Relaxed structures: Fm-3m CaF2(111) on Fm-3m LiBr(100)

6 cells of CaF2(111) on 5 of LiBr(100), with [10-1] along [011]; the film is strained by +0.3% and −3.5% in the plane and +1.8% along its normal. The learned potential PET-MAD placed the film on the substrate, for up to three pairs of terminations. DFT then relaxed up to 6 Å on each side of the interface, with the rest of the substrate held and the rest of the film rigid, and the same atoms of each slab alone.

The interface (35 Br, 36 Ca, 72 F and 35 Li atoms), relaxed in r2SCAN+rVV10:
178
Lattice="3.8478 0 0 0 19.2389 0 0 0 50.4" pbc="T T F"
Br 1.925 1.92 6.909
Br 1.925 5.768 6.909
Br 1.925 9.615 6.909
Br 1.925 13.463 6.909
Br 1.925 17.311 6.909
Li 0.002 0.001 7.144
Li 0.002 3.849 7.144
Li 0.002 7.697 7.144
Li 0.002 11.545 7.144
Li 0.002 15.393 7.144
Li 1.936 1.931 9.623
Li 1.936 5.779 9.623
Li 1.936 9.627 9.623
Li 1.936 13.474 9.623
Li 1.936 17.322 9.623
Br 0.002 3.845 9.706
Br 0.002 7.692 9.706
Br 0.002 11.54 9.706
Br 0.002 15.388 9.706
Br 0.002 19.236 9.706
Li 0 0 12.389
Br 1.924 1.924 12.389
Li 0 3.848 12.389
Br 1.924 5.772 12.389
Li 0 7.696 12.389
Br 1.924 9.62 12.389
Li 0 11.543 12.389
Br 1.924 13.467 12.389
Li 0 15.391 12.389
Br 1.924 17.315 12.389
Br 0 0 15.11
Li 1.924 1.924 15.11
Br 0 3.848 15.11
Li 1.924 5.772 15.11
Br 0 7.696 15.11
Li 1.924 9.62 15.11
Br 0 11.543 15.11
Li 1.924 13.467 15.11
Br 0 15.391 15.11
Li 1.924 17.315 15.11
Li 0 0 17.831
Br 1.924 1.924 17.831
Li 0 3.848 17.831
Br 1.924 5.772 17.831
Li 0 7.696 17.831
Br 1.924 9.62 17.831
Li 0 11.543 17.831
Br 1.924 13.467 17.831
Li 0 15.391 17.831
Br 1.924 17.315 17.831
Li 1.912 5.691 20.486
Br 0.043 7.721 20.494
Li 1.944 9.712 20.515
Br 0.024 11.56 20.539
Li 1.959 13.397 20.484
Br 0.059 15.361 20.509
Li 1.921 17.441 20.53
Br 3.81 3.889 20.62
Br 3.825 19.23 20.61
Li 1.793 1.944 20.913
Li 0.055 7.916 22.965
Li 0.076 15.216 22.973
Br 1.949 9.701 23.277
Br 2.095 6.049 23.391
Br 2.009 13.4 23.362
Br 2.1 17.102 23.371
Br 0.605 1.952 23.744
Li 0.129 11.547 23.676
Li 0.183 4.441 23.887
Li 0.216 18.698 23.927
F 0.25 11.571 25.605
F 0.28 4.988 25.735
F 0.293 18.156 25.793
F 2.288 8.377 26.032
F 2.282 14.937 26.036
F 2.314 1.994 26.28
Ca 2.255 6.211 26.638
Ca 2.239 12.729 26.579
Ca 0.348 9.446 26.677
Ca 0.348 15.942 26.74
Ca 0.377 2.981 26.817
Ca 2.256 19.128 26.831
F 2.243 10.615 27.445
F 0.332 13.681 27.432
F 0.343 7.205 27.453
F 2.259 4.187 27.591
F 2.259 17.013 27.568
F 0.351 0.803 27.661
F 0.334 9.497 28.991
F 2.261 12.733 29.031
F 0.344 3.083 29.128
F 2.266 6.337 29.085
F 0.341 15.896 29.05
F 2.27 19.118 29.184
Ca 2.261 10.575 29.844
Ca 2.268 4.173 29.905
Ca 0.341 7.356 29.862
Ca 0.338 13.753 29.857
Ca 2.266 16.966 29.919
Ca 0.344 0.942 29.953
F 2.268 2.02 30.732
F 0.343 5.226 30.706
F 2.264 8.45 30.682
F 0.339 11.607 30.668
F 2.265 14.814 30.695
F 0.344 17.996 30.722
F 0.344 0.986 32.26
F 2.268 4.192 32.26
F 0.344 7.399 32.26
F 2.268 10.605 32.26
F 0.344 13.812 32.26
F 2.268 17.018 32.26
Ca 2.268 2.037 33.073
Ca 0.344 5.243 33.073
Ca 2.268 8.45 33.073
Ca 0.344 11.656 33.073
Ca 2.268 14.863 33.073
Ca 0.344 18.069 33.073
F 0.344 3.088 33.886
F 2.268 6.294 33.886
F 0.344 9.501 33.886
F 2.268 12.707 33.886
F 0.344 15.914 33.886
F 2.268 19.12 33.886
F 2.268 2.054 35.45
F 0.344 5.261 35.45
F 2.268 8.467 35.45
F 0.344 11.674 35.45
F 2.268 14.88 35.45
F 0.344 18.087 35.45
Ca 0.344 3.105 36.264
Ca 2.268 6.312 36.264
Ca 0.344 9.518 36.264
Ca 2.268 12.725 36.264
Ca 0.344 15.931 36.264
Ca 2.268 19.138 36.264
F 0.344 0.95 37.076
F 2.268 4.157 37.076
F 0.344 7.363 37.076
F 2.268 10.57 37.076
F 0.344 13.776 37.076
F 2.268 16.983 37.076
F 0.345 3.145 38.64
F 2.269 6.352 38.64
F 0.345 9.558 38.64
F 2.269 12.765 38.64
F 0.345 15.971 38.64
F 2.269 19.178 38.64
Ca 0.34 0.993 39.46
Ca 2.264 4.2 39.46
Ca 0.34 7.406 39.46
Ca 2.264 10.613 39.46
Ca 0.34 13.819 39.46
Ca 2.264 17.026 39.46
F 2.27 2.047 40.272
F 0.346 5.253 40.272
F 2.27 8.46 40.272
F 0.346 11.666 40.272
F 2.27 14.873 40.272
F 0.346 18.079 40.272
F 0.346 1.029 41.812
F 2.27 4.235 41.812
F 0.346 7.442 41.812
F 2.27 10.648 41.812
F 0.346 13.855 41.812
F 2.27 17.061 41.812
Ca 2.269 2.082 42.636
Ca 0.345 5.289 42.636
Ca 2.269 8.495 42.636
Ca 0.345 11.702 42.636
Ca 2.269 14.908 42.636
Ca 0.345 18.115 42.636
F 0.348 3.153 43.476
F 2.272 6.359 43.476
F 0.348 9.566 43.476
F 2.272 12.773 43.476
F 0.348 15.979 43.476
F 2.272 19.186 43.476

The strained slab of Fm-3m CaF2(111) alone (36 Ca and 72 F atoms), relaxed in r2SCAN+rVV10:
108
Lattice="3.8478 0 0 0 19.2389 0 0 0 30.72" pbc="T T F"
F 2.285 2.004 6.578
F 0.361 5.21 6.578
F 2.285 8.417 6.578
F 0.361 11.623 6.578
F 2.285 14.83 6.578
F 0.361 18.036 6.578
Ca 0.36 3.07 7.408
Ca 2.284 6.277 7.408
Ca 0.361 9.483 7.407
Ca 2.285 12.69 7.408
Ca 0.361 15.896 7.408
Ca 2.285 19.103 7.408
F 0.361 0.919 8.223
F 2.284 4.125 8.224
F 0.361 7.332 8.223
F 2.285 10.539 8.224
F 0.361 13.745 8.224
F 2.285 16.951 8.224
F 0.36 3.106 9.764
F 2.284 6.313 9.764
F 0.36 9.52 9.764
F 2.284 12.726 9.764
F 0.361 15.932 9.764
F 2.284 19.139 9.764
Ca 0.36 0.957 10.579
Ca 2.284 4.163 10.579
Ca 0.36 7.37 10.579
Ca 2.284 10.576 10.579
Ca 0.36 13.783 10.579
Ca 2.284 16.989 10.579
F 2.284 2.014 11.391
F 0.36 5.22 11.39
F 2.284 8.427 11.391
F 0.36 11.633 11.391
F 2.284 14.84 11.391
F 0.36 18.046 11.391
F 0.359 0.997 12.949
F 2.283 4.204 12.949
F 0.359 7.41 12.949
F 2.283 10.617 12.949
F 0.359 13.823 12.949
F 2.283 17.03 12.949
Ca 2.283 2.048 13.763
Ca 0.359 5.255 13.763
Ca 2.283 8.461 13.763
Ca 0.359 11.668 13.763
Ca 2.283 14.874 13.763
Ca 0.359 18.081 13.763
F 0.359 3.099 14.575
F 2.283 6.306 14.575
F 0.359 9.512 14.575
F 2.283 12.719 14.575
F 0.359 15.925 14.575
F 2.283 19.132 14.575
F 2.283 2.066 16.14
F 0.359 5.272 16.14
F 2.283 8.479 16.14
F 0.359 11.685 16.14
F 2.283 14.892 16.14
F 0.359 18.098 16.14
Ca 0.359 3.117 16.953
Ca 2.283 6.323 16.953
Ca 0.359 9.53 16.953
Ca 2.283 12.736 16.953
Ca 0.359 15.943 16.953
Ca 2.283 19.149 16.953
F 0.359 0.962 17.765
F 2.283 4.168 17.765
F 0.359 7.375 17.765
F 2.283 10.581 17.765
F 0.359 13.788 17.765
F 2.283 16.994 17.765
F 0.36 3.157 19.329
F 2.284 6.363 19.329
F 0.36 9.57 19.329
F 2.284 12.776 19.329
F 0.36 15.983 19.329
F 2.284 19.189 19.329
Ca 0.355 1.005 20.15
Ca 2.279 4.211 20.15
Ca 0.355 7.418 20.15
Ca 2.279 10.624 20.15
Ca 0.355 13.831 20.15
Ca 2.279 17.037 20.15
F 2.285 2.058 20.962
F 0.362 5.265 20.962
F 2.285 8.471 20.962
F 0.362 11.678 20.962
F 2.285 14.884 20.962
F 0.362 18.091 20.962
F 0.361 1.04 22.501
F 2.285 4.247 22.501
F 0.361 7.453 22.501
F 2.285 10.66 22.501
F 0.361 13.866 22.501
F 2.285 17.073 22.501
Ca 2.284 2.094 23.326
Ca 0.36 5.3 23.326
Ca 2.284 8.507 23.326
Ca 0.36 11.713 23.326
Ca 2.284 14.92 23.326
Ca 0.36 18.126 23.326
F 0.363 3.164 24.166
F 2.287 6.371 24.166
F 0.363 9.578 24.166
F 2.287 12.784 24.166
F 0.363 15.991 24.166
F 2.287 19.197 24.166
